Relaxed structures from a DFT study of an O vacancy in amorphous In-Zn oxide (In:Zn = 5:1)

They can include metastable forms and reference structures, such as a clean host or a free molecule. Learned potentials proposed many of the starting structures, and made any amorphous part.

A periodic cell (In60O101Zn12, charge +2), relaxed in r2SCAN:
173
Lattice="13.2382 0 0 0 13.2382 0 0 0 13.2382" pbc="T T T"
In 9.197 4.808 0.011
In 9.926 10.231 0.056
In 5.388 1.936 0.321
O 7.453 2.016 0.303
Zn 7.153 8.284 0.369
In 13.007 12.194 0.377
In 11.125 1.581 0.46
O 2.023 8.148 0.505
O 5.958 6.721 0.614
O 12.384 8.357 0.584
In 2.264 10.18 0.564
In 5.403 11.13 0.843
Zn 7.88 13.191 0.763
O 10.438 6.216 0.952
In 4.001 7.527 1.041
O 5.865 13.182 1.08
O 10.299 3.37 1.165
O 11.233 11.322 1.162
In 2.205 1.256 1.291
O 1.623 3.252 1.273
In 3.453 4.28 1.538
In 0.658 6.983 1.643
O 4.184 9.615 1.635
O 9.399 0.639 1.811
O 12.323 0.553 1.788
O 0.713 10.878 1.756
O 7.988 4.686 1.865
O 4.056 2.256 1.964
O 2.66 6.105 2.103
Zn 9.558 7.41 2.174
O 9.97 9.302 2.151
In 8.442 2.607 2.262
O 7.678 7.945 2.299
In 12.131 9.623 2.261
O 7.093 11.32 2.295
O 13.081 5.124 2.427
In 11.052 4.807 2.518
In 6.581 6.062 2.629
In 10.858 12.665 2.866
O 1.9 0.236 3.057
O 6.739 1.878 3.211
O 4.859 4.743 3.225
O 4.902 7.42 3.161
In 8.187 9.846 3.273
In 6.149 13.042 3.315
O 13.013 7.997 3.457
O 10.094 6.272 3.732
In 1.099 11.562 3.709
O 9.997 3.415 3.809
In 4.389 9.39 3.791
O 2.291 9.835 3.808
O 12.186 11.209 3.757
In 4.877 2.736 3.871
In 0.765 4.426 4.226
O 4.874 11.355 4.3
In 3.769 6.198 4.446
O 0.039 2.441 4.543
O 9.52 10.99 4.482
O 4.572 0.754 4.572
O 2.639 3.35 4.63
Zn 11.713 6.967 4.691
O 10.611 0.346 4.752
O 7.112 5.815 4.817
O 6.707 9.349 4.754
In 1.775 1.328 4.878
In 11.292 2.254 4.917
O 1.718 6.264 4.962
In 1.316 8.454 5.005
In 9.092 4.911 5.061
O 7.154 12.939 5.247
O 12.301 5.157 5.256
Zn 7.104 7.63 5.43
Zn 3.636 12.41 5.407
O 3.675 8.216 5.489
In 11.301 10.261 5.49
O 1.73 12.441 5.532
O 10.83 8.281 5.8
O 0.131 10.015 5.776
In 9.153 12.531 5.846
O 8.052 3.255 5.934
O 5.191 3.063 5.99
In 6.21 11.053 5.977
Zn 6.522 4.456 6.285
In 5.812 1.059 6.351
O 3.844 5.514 6.692
In 3.247 3.457 6.814
O 2.732 1.475 6.862
O 9.922 5.247 6.928
O 11.162 2.574 6.988
O 4.859 12.475 6.993
O 7.912 7.68 7.122
In 1.849 6.124 7.19
In 0.71 11.314 7.219
O 11.124 11.662 7.18
O 1.109 4.187 7.327
In 11.968 4.593 7.255
O 1.462 8.123 7.261
O 7.943 11.228 7.256
O 9.385 0.604 7.529
In 9.976 7.298 7.49
In 3.549 8.868 7.469
O 5.463 9.849 7.625
In 8.727 2.64 7.731
O 0.259 0.021 7.792
In 11.521 0.6 7.798
O 6.794 1.324 8.149
O 11.959 6.665 8.142
O 2.557 10.717 8.123
O 6.593 4.845 8.154
In 7.58 9.361 8.216
In 2.092 0.683 8.656
O 9.767 9.091 8.748
In 7.954 12.801 8.738
In 4.783 5.626 8.789
O 13.057 10.15 8.943
In 4.53 11.455 8.882
O 4.084 7.567 8.965
In 0.081 7.943 9.026
O 3.534 3.916 9.128
In 11.03 10.694 9.161
O 12.232 4.165 9.377
O 1.406 6.196 9.395
In 1.178 4.095 9.514
O 8.957 3.415 9.632
O 9.4 6.563 9.606
O 3.913 0.158 9.749
O 11.416 1.067 9.841
In 7.801 5.319 9.79
Zn 5.769 0.905 9.861
O 9.331 11.66 9.9
O 6.316 11.977 9.869
Zn 11.27 5.846 9.989
O 1.433 2.087 10.063
O 7.063 9.067 10.183
In 1.687 10.451 10.284
O 1.411 12.585 10.277
O 5.97 6.243 10.503
O 3.835 10.196 10.482
O 7.967 0.678 10.558
In 10.942 3.083 10.674
In 5.041 8.378 10.715
In 9.746 8.304 10.753
O 1.077 8.501 10.792
O 11.749 7.509 10.944
In 13.231 0.85 11.093
O 5.682 2.351 11.123
In 3.724 3.193 11.21
In 7.362 10.831 11.29
In 9.849 13.189 11.253
O 10.997 10.043 11.395
In 7.793 2.519 11.468
O 2.038 4.465 11.522
In 1.956 6.741 11.543
O 10.73 4.936 11.74
In 2.973 12.979 11.708
O 7.658 4.628 11.873
Zn 12.748 9.17 12.024
O 9.802 1.959 12.063
O 3.914 7.205 12.075
O 12.518 2.593 12.214
O 11.689 13.116 12.243
Zn 5.8 5.51 12.321
O 0.791 10.71 12.281
O 3.526 1.546 12.592
O 8.787 8.637 12.572
Zn 11.69 6.638 12.742
O 6.175 9.782 12.697
O 8.604 11.864 12.677
O 1.204 0.344 12.912
O 0.356 6.042 12.905
In 0.533 4.002 12.981
O 4.642 4.09 13.034
O 3.542 11.733 13.23

A periodic cell (In60O101Zn12, charge +2), relaxed in HSE06:
173
Lattice="13.2382 0 0 0 13.2382 0 0 0 13.2382" pbc="T T T"
In 9.206 4.792 0.015
In 9.921 10.263 0.034
In 5.375 1.921 0.322
O 7.432 2.007 0.301
In 11.118 1.589 0.45
Zn 7.152 8.306 0.388
In 12.998 12.195 0.359
O 2.028 8.168 0.547
O 5.939 6.737 0.617
O 12.411 8.34 0.612
In 2.251 10.188 0.554
Zn 7.874 13.188 0.76
In 5.374 11.149 0.885
O 10.425 6.201 0.959
In 3.995 7.543 1.03
O 5.851 13.182 1.104
O 1.638 3.271 1.234
O 10.294 3.365 1.18
O 11.234 11.319 1.153
In 2.184 1.281 1.296
In 3.466 4.283 1.532
In 0.674 6.977 1.654
O 4.165 9.629 1.654
O 0.713 10.898 1.743
O 9.396 0.645 1.802
O 12.307 0.55 1.761
O 7.971 4.678 1.852
O 4.053 2.267 1.958
O 2.684 6.103 2.07
O 9.967 9.313 2.139
Zn 9.572 7.413 2.196
In 8.437 2.608 2.256
O 7.688 7.94 2.305
In 12.131 9.625 2.252
O 7.1 11.339 2.316
In 11.055 4.805 2.521
O 13.075 5.147 2.473
In 6.584 6.069 2.629
In 10.866 12.674 2.849
O 1.885 0.259 3.049
O 6.752 1.875 3.219
O 4.862 4.737 3.237
O 4.904 7.427 3.164
In 8.196 9.859 3.274
In 6.178 13.043 3.333
O 13.026 8.014 3.463
O 10.117 6.261 3.741
O 12.186 11.207 3.744
In 1.09 11.58 3.688
O 10.015 3.427 3.825
In 4.363 9.388 3.794
O 2.28 9.868 3.849
In 4.884 2.722 3.862
In 0.761 4.436 4.257
O 4.886 11.329 4.313
In 3.782 6.204 4.433
O 0.029 2.45 4.493
O 9.518 10.989 4.5
O 4.589 0.737 4.551
O 2.626 3.331 4.634
O 10.585 0.353 4.717
Zn 11.715 6.979 4.715
O 7.14 5.818 4.815
O 6.756 9.355 4.767
In 1.744 1.335 4.873
In 11.295 2.239 4.916
O 1.752 6.27 4.949
In 1.308 8.463 5.004
In 9.113 4.909 5.082
O 12.363 5.205 5.324
O 7.156 12.929 5.269
Zn 7.142 7.633 5.446
Zn 3.628 12.395 5.387
O 3.677 8.219 5.486
In 11.299 10.271 5.484
O 1.714 12.455 5.506
O 10.83 8.301 5.821
O 0.114 10.006 5.797
In 9.163 12.536 5.854
O 5.198 3.029 5.982
O 8.081 3.279 5.979
In 6.217 11.04 5.978
In 5.777 1.019 6.346
Zn 6.52 4.45 6.268
O 3.872 5.479 6.672
In 3.248 3.435 6.789
O 2.705 1.467 6.863
O 9.957 5.304 6.912
O 11.296 2.556 6.958
O 4.844 12.452 6.987
In 1.898 6.117 7.173
O 7.919 7.692 7.153
O 1.477 8.1 7.241
In 0.72 11.313 7.204
O 11.096 11.678 7.16
O 1.167 4.192 7.328
In 11.951 4.6 7.274
O 7.929 11.222 7.277
O 9.375 0.632 7.525
In 9.98 7.326 7.511
In 3.554 8.874 7.455
O 5.456 9.853 7.622
In 11.518 0.623 7.81
In 8.544 2.59 7.803
O 0.246 13.225 7.814
O 6.76 1.282 8.141
O 2.55 10.707 8.105
O 6.617 4.806 8.162
O 11.944 6.697 8.191
In 7.562 9.359 8.24
In 2.076 0.674 8.658
In 7.97 12.776 8.745
In 4.803 5.58 8.771
O 9.744 9.104 8.786
O 4.1 7.519 8.892
O 13.051 10.142 8.929
In 4.532 11.445 8.882
In 0.119 7.947 8.983
O 3.559 3.896 9.139
In 11.037 10.69 9.13
O 12.239 4.178 9.376
O 1.417 6.189 9.38
In 1.192 4.088 9.487
O 8.936 3.42 9.639
O 9.387 6.579 9.637
O 3.897 0.13 9.749
O 11.424 1.096 9.843
In 7.805 5.327 9.802
Zn 5.769 0.863 9.891
O 9.404 11.711 9.868
O 6.322 11.979 9.887
O 1.399 2.079 10.036
Zn 11.273 5.861 10.011
O 6.964 9.09 10.181
In 1.675 10.452 10.282
O 1.406 12.583 10.294
O 3.814 10.152 10.427
O 7.989 0.709 10.516
O 5.951 6.208 10.494
In 4.986 8.331 10.649
In 10.939 3.088 10.664
In 9.783 8.311 10.776
O 1.071 8.493 10.764
O 11.737 7.496 11.012
In 13.224 0.858 11.092
O 5.687 2.326 11.133
In 3.749 3.202 11.212
In 9.853 13.207 11.24
In 7.307 10.803 11.33
O 11.003 10.045 11.402
In 7.788 2.517 11.481
O 2.044 4.454 11.486
In 1.94 6.727 11.51
O 10.724 4.911 11.744
In 2.954 12.99 11.714
O 7.67 4.624 11.88
Zn 12.744 9.152 12.027
O 9.801 1.963 12.059
O 3.875 7.229 12.053
O 12.518 2.596 12.214
O 11.688 13.127 12.232
Zn 5.823 5.505 12.336
O 0.787 10.7 12.275
O 8.753 8.709 12.532
O 3.523 1.551 12.581
O 8.593 11.877 12.642
Zn 11.708 6.619 12.781
O 6.178 9.825 12.774
O 1.202 0.35 12.922
In 0.56 3.99 12.932
O 0.386 6.025 12.911
O 4.643 4.085 13.029
O 3.543 11.705 13.185

A periodic cell (In60O101Zn12), relaxed in r2SCAN:
173
Lattice="13.2382 0 0 0 13.2382 0 0 0 13.2382" pbc="T T T"
In 9.286 4.86 0.018
In 10.061 10.203 0.024
O 3.616 11.584 0.029
O 7.424 1.998 0.191
In 11.18 1.636 0.3
In 13.165 12.197 0.287
Zn 7.294 8.241 0.36
O 6.051 6.735 0.535
O 12.282 8.592 0.506
Zn 7.899 13.218 0.611
In 5.379 1.956 0.682
In 2.329 10.113 0.742
In 5.491 11.043 0.843
O 10.599 6.192 0.959
In 4.05 7.413 1.008
O 5.896 13.114 1.031
O 10.343 3.369 1.098
O 2.067 8.105 1.136
O 11.319 11.447 1.089
O 1.37 3.462 1.28
In 3.348 4.449 1.373
In 0.308 7.194 1.501
O 9.485 0.695 1.554
O 12.497 0.699 1.648
O 4.302 9.53 1.642
In 1.494 1.444 1.714
O 7.949 4.692 1.774
O 3.657 2.304 1.901
O 0.803 10.969 1.89
O 10.023 9.335 2.119
In 8.414 2.607 2.19
Zn 9.705 7.385 2.18
O 7.177 11.287 2.241
O 7.794 7.879 2.291
In 12.117 9.822 2.293
O 13.1 5.486 2.448
In 11.195 4.596 2.591
In 6.584 6.069 2.591
In 10.944 12.838 2.726
O 6.457 1.954 2.821
O 4.829 7.314 3.047
O 4.703 4.696 3.244
In 6.121 13.028 3.218
In 8.245 9.808 3.261
O 1.608 0.326 3.415
O 12.876 8.182 3.445
O 12.499 3.268 3.727
O 10.236 6.187 3.714
In 4.498 2.693 3.817
O 9.715 3.4 3.761
In 4.546 9.329 3.778
O 12.142 11.401 3.769
In 1.085 11.516 3.938
In 0.813 4.597 4.088
O 2.484 9.809 4.072
O 4.888 11.384 4.196
O 10.162 0.547 4.371
O 4.575 0.742 4.498
O 9.514 10.944 4.514
O 1.99 6.396 4.635
O 6.691 9.392 4.632
O 2.315 3.185 4.733
In 4.078 6.158 4.676
Zn 11.678 7.038 4.739
O 6.932 5.897 4.805
In 11.178 2.248 4.908
In 8.917 4.97 4.937
In 1.207 8.426 4.881
O 7.13 13.031 5.093
In 1.421 1.236 5.316
Zn 3.673 12.425 5.356
In 11.31 10.349 5.498
O 12.891 5.691 5.639
O 4.512 8.024 5.646
Zn 6.63 7.714 5.669
O 0.18 10.109 5.663
In 9.103 12.609 5.685
O 12.685 1.052 5.794
O 10.838 8.383 5.812
O 1.828 12.333 5.752
O 5.065 3.078 5.92
O 7.947 3.326 5.933
In 6.247 11.084 5.88
In 5.816 1.103 6.244
Zn 6.414 4.44 6.281
O 3.668 5.496 6.731
O 9.942 5.465 6.662
In 3.18 3.419 6.884
In 1.539 6.028 6.885
O 4.941 12.493 6.924
O 2.792 1.411 6.974
O 10.951 2.821 6.962
O 1.572 8.083 7.046
O 7.832 7.91 7.101
O 8.003 11.319 7.092
In 11.861 4.719 7.235
O 11.413 11.659 7.194
O 1.1 4.035 7.327
In 0.74 11.246 7.319
O 9.533 0.583 7.391
In 9.857 7.421 7.431
In 3.622 8.789 7.43
O 5.478 9.872 7.539
In 11.755 0.638 7.635
In 8.85 2.621 7.606
O 6.916 1.341 7.978
O 6.504 5.152 8.029
O 11.865 6.762 8.159
O 2.626 10.609 8.219
In 7.55 9.568 8.281
O 0.395 13.075 8.281
In 8.029 12.85 8.643
O 9.757 9.184 8.719
In 2.304 0.573 8.792
In 4.668 5.678 8.787
In 4.651 11.445 8.834
In 0.109 7.944 8.973
O 13.12 10.067 8.956
O 3.495 3.926 9.091
O 4.068 7.629 9.067
In 11.123 10.71 9.128
O 12.255 4.242 9.324
O 1.384 6.195 9.26
O 8.95 3.416 9.536
In 1.211 4.061 9.458
O 9.317 6.537 9.522
O 6.668 11.455 9.512
O 4.207 0.134 9.677
O 11.467 1.14 9.7
Zn 5.801 1.247 9.655
In 7.698 5.264 9.737
O 9.489 11.807 9.759
Zn 11.202 5.903 9.932
O 1.52 2.064 10.061
O 7.309 8.887 10.268
O 5.934 3.004 10.42
In 1.945 10.408 10.394
In 10.943 3.1 10.531
O 4.08 10.227 10.517
O 1.702 12.545 10.518
O 7.732 0.593 10.552
O 5.869 6.188 10.577
In 9.612 8.313 10.664
In 5.163 8.356 10.787
O 1.109 8.503 10.765
In 0.049 0.829 10.921
O 11.668 7.581 10.894
In 3.958 3.285 11.148
In 9.892 13.195 11.186
In 2.011 6.697 11.342
O 11.012 10.118 11.323
In 7.441 10.779 11.284
In 7.758 2.522 11.404
O 2.133 4.491 11.459
O 10.783 4.93 11.685
O 9.802 1.927 11.912
O 7.794 4.658 11.851
Zn 12.736 9.214 11.885
In 3.123 13.068 11.968
O 12.555 2.61 12.064
O 3.752 7.502 12.119
O 11.818 13.129 12.138
O 4.189 1.511 12.209
Zn 6 5.381 12.381
O 0.907 10.619 12.379
Zn 11.632 6.645 12.605
O 8.95 8.559 12.626
O 8.702 11.842 12.599
O 0.36 6.169 12.748
O 6.279 9.726 12.675
In 0.504 4.105 12.801
O 4.787 4.002 13.046
O 1.371 0.473 13.063

A periodic cell (In60O101Zn12), relaxed in HSE06:
173
Lattice="13.2382 0 0 0 13.2382 0 0 0 13.2382" pbc="T T T"
In 9.273 4.826 0.018
In 10.058 10.273 0.003
O 3.593 11.571 0.026
O 7.405 1.986 0.169
In 11.183 1.654 0.286
In 13.164 12.203 0.269
Zn 7.249 8.269 0.389
O 6.042 6.731 0.545
O 12.32 8.566 0.54
Zn 7.883 13.226 0.603
In 5.365 1.948 0.66
In 2.312 10.11 0.751
O 10.544 6.19 0.946
In 5.447 11.056 0.88
In 4.03 7.388 1.01
O 10.346 3.37 1.109
O 2.064 8.108 1.126
O 11.332 11.459 1.081
O 5.871 13.115 1.053
O 1.384 3.44 1.281
In 3.363 4.468 1.379
O 9.48 0.7 1.55
In 0.335 7.176 1.524
O 12.48 0.714 1.63
In 1.5 1.446 1.735
O 4.271 9.534 1.663
O 7.928 4.678 1.758
O 3.685 2.325 1.915
O 0.798 10.982 1.885
O 10.011 9.357 2.077
In 8.409 2.609 2.191
Zn 9.706 7.397 2.192
O 7.162 11.296 2.244
O 7.797 7.889 2.287
In 12.114 9.816 2.275
O 13.087 5.487 2.471
In 11.181 4.597 2.602
In 6.587 6.068 2.595
In 10.967 12.863 2.709
O 6.482 1.939 2.825
O 4.839 7.318 3.051
In 8.242 9.829 3.249
In 6.123 13.028 3.226
O 4.741 4.696 3.296
O 1.571 0.336 3.426
O 12.876 8.191 3.454
O 10.244 6.19 3.712
O 12.135 11.39 3.747
In 4.552 2.692 3.812
O 12.458 3.298 3.762
O 9.693 3.407 3.764
In 4.535 9.328 3.782
In 1.077 11.512 3.93
In 0.789 4.594 4.112
O 2.473 9.806 4.074
O 4.892 11.374 4.207
O 10.199 0.529 4.374
O 4.592 0.743 4.493
O 9.506 10.925 4.534
O 1.984 6.4 4.637
O 6.697 9.402 4.623
O 2.282 3.183 4.741
In 4.067 6.174 4.661
O 6.973 5.906 4.798
Zn 11.665 7.043 4.766
In 11.152 2.256 4.93
In 1.202 8.431 4.877
In 8.933 4.978 4.957
O 7.134 13.02 5.09
In 1.406 1.233 5.327
Zn 3.678 12.426 5.36
In 11.323 10.363 5.488
Zn 6.668 7.721 5.648
O 4.503 8.034 5.641
O 12.903 5.7 5.674
O 0.189 10.116 5.657
O 1.824 12.332 5.729
In 9.099 12.605 5.672
O 12.681 1.105 5.834
O 10.869 8.41 5.847
O 5.079 3.044 5.932
In 6.253 11.076 5.881
O 7.98 3.36 5.97
In 5.818 1.071 6.25
Zn 6.422 4.427 6.289
O 9.976 5.553 6.633
O 3.685 5.47 6.701
O 10.92 2.881 6.944
In 3.185 3.401 6.863
In 1.573 6.013 6.865
O 4.95 12.477 6.923
O 2.768 1.406 6.979
O 1.58 8.062 7.038
O 7.851 7.952 7.096
O 7.991 11.319 7.101
In 11.839 4.758 7.249
O 11.429 11.647 7.18
O 1.139 4.045 7.33
In 0.767 11.237 7.307
O 9.553 0.582 7.358
In 3.633 8.794 7.424
In 9.861 7.471 7.45
O 5.476 9.883 7.545
In 11.763 0.604 7.636
In 8.856 2.596 7.62
O 6.94 1.297 7.958
O 6.515 5.16 8.033
O 11.859 6.811 8.202
O 2.631 10.592 8.21
In 7.521 9.566 8.306
O 0.414 13.047 8.275
In 8.067 12.822 8.649
In 2.308 0.566 8.799
In 4.673 5.644 8.772
O 9.724 9.212 8.775
In 0.176 7.95 8.913
O 13.128 10.054 8.93
In 4.687 11.431 8.856
O 4.068 7.588 9.015
O 3.509 3.908 9.082
In 11.151 10.698 9.113
O 12.258 4.27 9.316
O 1.391 6.189 9.268
In 1.222 4.057 9.44
O 8.953 3.435 9.524
O 4.214 0.113 9.641
Zn 5.824 1.216 9.636
O 9.309 6.563 9.551
O 6.723 11.435 9.569
O 11.511 1.202 9.661
In 7.698 5.284 9.741
O 9.629 11.91 9.695
Zn 11.209 5.922 9.949
O 1.501 2.058 10.038
O 7.166 8.832 10.244
O 5.931 2.958 10.422
In 1.94 10.411 10.398
O 7.783 0.624 10.514
In 10.947 3.113 10.514
O 4.056 10.193 10.487
O 1.701 12.553 10.537
O 5.835 6.131 10.569
In 5.101 8.303 10.745
In 9.667 8.318 10.688
O 1.103 8.497 10.742
In 0.025 0.846 10.887
O 11.642 7.56 10.981
In 3.977 3.278 11.141
In 9.865 13.206 11.205
In 1.984 6.684 11.344
O 11.031 10.115 11.331
In 7.761 2.527 11.389
O 2.141 4.475 11.432
In 7.408 10.639 11.351
O 10.765 4.906 11.684
O 7.795 4.653 11.843
O 9.815 1.94 11.903
Zn 12.739 9.183 11.903
In 3.085 13.069 12.006
O 12.565 2.615 12.062
O 3.728 7.47 12.106
O 11.82 13.143 12.117
O 4.159 1.5 12.2
Zn 5.995 5.37 12.393
O 0.907 10.614 12.379
O 8.804 8.792 12.516
Zn 11.656 6.561 12.637
O 8.673 11.855 12.56
O 6.198 9.727 12.737
In 0.563 4.061 12.79
O 0.378 6.12 12.769
O 4.788 3.973 13.033
O 1.374 0.465 13.113

A periodic cell (In60O101Zn12), relaxed in r2SCAN:
173
Lattice="13.2382 0 0 0 13.2382 0 0 0 13.2382" pbc="T T T"
In 9.301 4.846 0.022
O 7.411 2.05 0.187
In 11.167 1.618 0.313
In 13.166 12.21 0.27
Zn 7.312 8.261 0.383
Zn 7.903 0.058 0.545
O 6.076 6.73 0.532
In 2.353 10.224 0.55
O 12.705 8.513 0.558
In 5.376 1.954 0.714
In 5.465 11.065 0.864
O 10.585 6.206 0.956
In 4.199 7.543 0.983
O 10.338 3.357 1.12
O 11.376 11.423 1.101
O 5.947 13.128 1.063
O 1.368 3.441 1.23
In 3.278 4.345 1.441
O 2.577 6.34 1.473
In 0.591 7.035 1.55
O 9.488 0.678 1.563
O 12.508 0.684 1.644
O 4.069 9.56 1.624
In 1.489 1.411 1.686
O 7.957 4.69 1.776
O 0.88 10.943 1.825
O 3.641 2.24 1.937
O 10.08 9.307 2.033
In 8.414 2.605 2.205
Zn 9.744 7.375 2.221
In 12.196 9.739 2.236
O 7.829 7.872 2.276
O 7.087 11.185 2.267
O 13.069 5.442 2.511
In 11.185 4.564 2.619
In 6.622 6.067 2.602
In 10.962 12.795 2.747
O 6.451 1.979 2.833
O 4.92 7.378 3.043
O 4.613 4.707 3.164
In 6.155 13.016 3.238
In 8.269 9.78 3.255
O 1.613 0.306 3.393
O 12.965 8.12 3.423
O 10.229 6.164 3.735
O 12.208 11.332 3.717
In 4.504 2.691 3.835
O 12.485 3.22 3.752
O 9.693 3.382 3.79
In 4.546 9.348 3.826
In 1.144 11.486 3.889
O 2.475 9.752 4.061
In 0.777 4.561 4.156
O 4.876 11.386 4.233
O 10.176 0.498 4.39
O 9.55 10.933 4.449
O 4.632 0.74 4.518
In 4.069 6.18 4.633
O 6.709 9.387 4.647
O 2.323 3.161 4.713
O 1.982 6.365 4.669
Zn 11.705 7.017 4.718
O 6.904 5.878 4.805
In 11.151 2.218 4.928
In 1.204 8.401 4.921
In 8.9 4.951 4.969
O 7.194 13.004 5.095
In 1.398 1.222 5.288
In 11.338 10.316 5.444
Zn 3.703 12.478 5.426
O 12.879 5.684 5.679
Zn 6.629 7.707 5.675
O 4.504 8.02 5.652
O 0.186 10.086 5.681
O 1.842 12.319 5.715
In 9.178 12.537 5.749
O 12.675 1.039 5.803
O 10.852 8.356 5.797
O 5.079 3.082 5.91
In 6.268 11.085 5.892
O 7.913 3.318 5.972
In 5.914 1.123 6.225
Zn 6.397 4.46 6.328
O 3.699 5.476 6.711
O 9.912 5.462 6.695
O 2.78 1.376 6.947
In 3.195 3.388 6.874
In 1.575 5.991 6.886
O 10.934 2.818 6.976
O 4.999 12.524 6.958
O 7.833 7.907 7.102
O 1.576 8.06 7.066
O 8.004 11.296 7.123
O 11.267 11.676 7.099
O 1.119 3.993 7.297
In 11.83 4.725 7.258
In 0.772 11.264 7.278
O 9.504 0.594 7.423
In 9.852 7.431 7.437
In 3.63 8.797 7.44
In 11.722 0.643 7.635
In 8.837 2.623 7.647
O 5.472 9.879 7.55
O 6.91 1.358 8.011
O 6.483 5.21 8.059
O 11.831 6.781 8.203
O 2.638 10.629 8.183
In 7.521 9.544 8.312
O 0.352 13.058 8.262
O 9.735 9.188 8.745
In 8.004 12.832 8.672
In 2.275 0.578 8.771
In 4.621 5.679 8.792
In 0.146 7.964 8.856
O 13.098 10.091 8.888
In 4.68 11.467 8.855
O 3.491 3.896 9.071
O 3.979 7.623 9.102
In 11.11 10.733 9.068
O 1.374 6.166 9.22
O 12.256 4.246 9.328
In 1.211 4.035 9.426
O 8.937 3.458 9.561
O 9.316 6.555 9.569
O 6.687 11.426 9.585
O 4.193 0.16 9.716
O 11.445 1.146 9.703
Zn 5.794 1.284 9.671
In 7.665 5.325 9.763
O 9.517 11.821 9.751
Zn 11.213 5.912 9.973
O 1.493 2.054 10.057
O 7.173 8.807 10.251
In 1.913 10.417 10.312
O 7.734 0.641 10.544
O 5.926 3.046 10.451
In 10.94 3.104 10.534
O 4.035 10.26 10.508
O 1.681 12.553 10.482
O 5.739 6.172 10.635
In 9.676 8.329 10.685
O 1.075 8.501 10.684
In 5.077 8.372 10.806
In 0.023 0.805 10.908
O 11.648 7.555 11.005
In 3.963 3.333 11.165
In 9.867 13.229 11.16
In 1.986 6.702 11.285
O 11.053 10.114 11.345
In 7.768 2.563 11.392
O 2.157 4.51 11.435
In 7.42 10.627 11.358
O 10.817 4.905 11.713
O 9.792 1.949 11.929
O 7.789 4.705 11.862
Zn 12.743 9.161 11.871
In 3.152 13.127 11.869
O 12.545 2.573 12.064
O 11.784 13.118 12.143
O 4.183 1.576 12.244
O 3.549 7.76 12.217
O 0.911 10.626 12.306
Zn 5.999 5.348 12.408
O 8.789 8.849 12.505
O 8.651 11.887 12.577
In 0.506 4.068 12.732
O 0.402 6.131 12.74
Zn 11.707 6.595 12.681
O 6.142 9.656 12.73
O 1.381 0.463 13.024
O 4.698 4.088 13.134
In 10.039 10.344 13.235
O 3.671 11.705 13.233
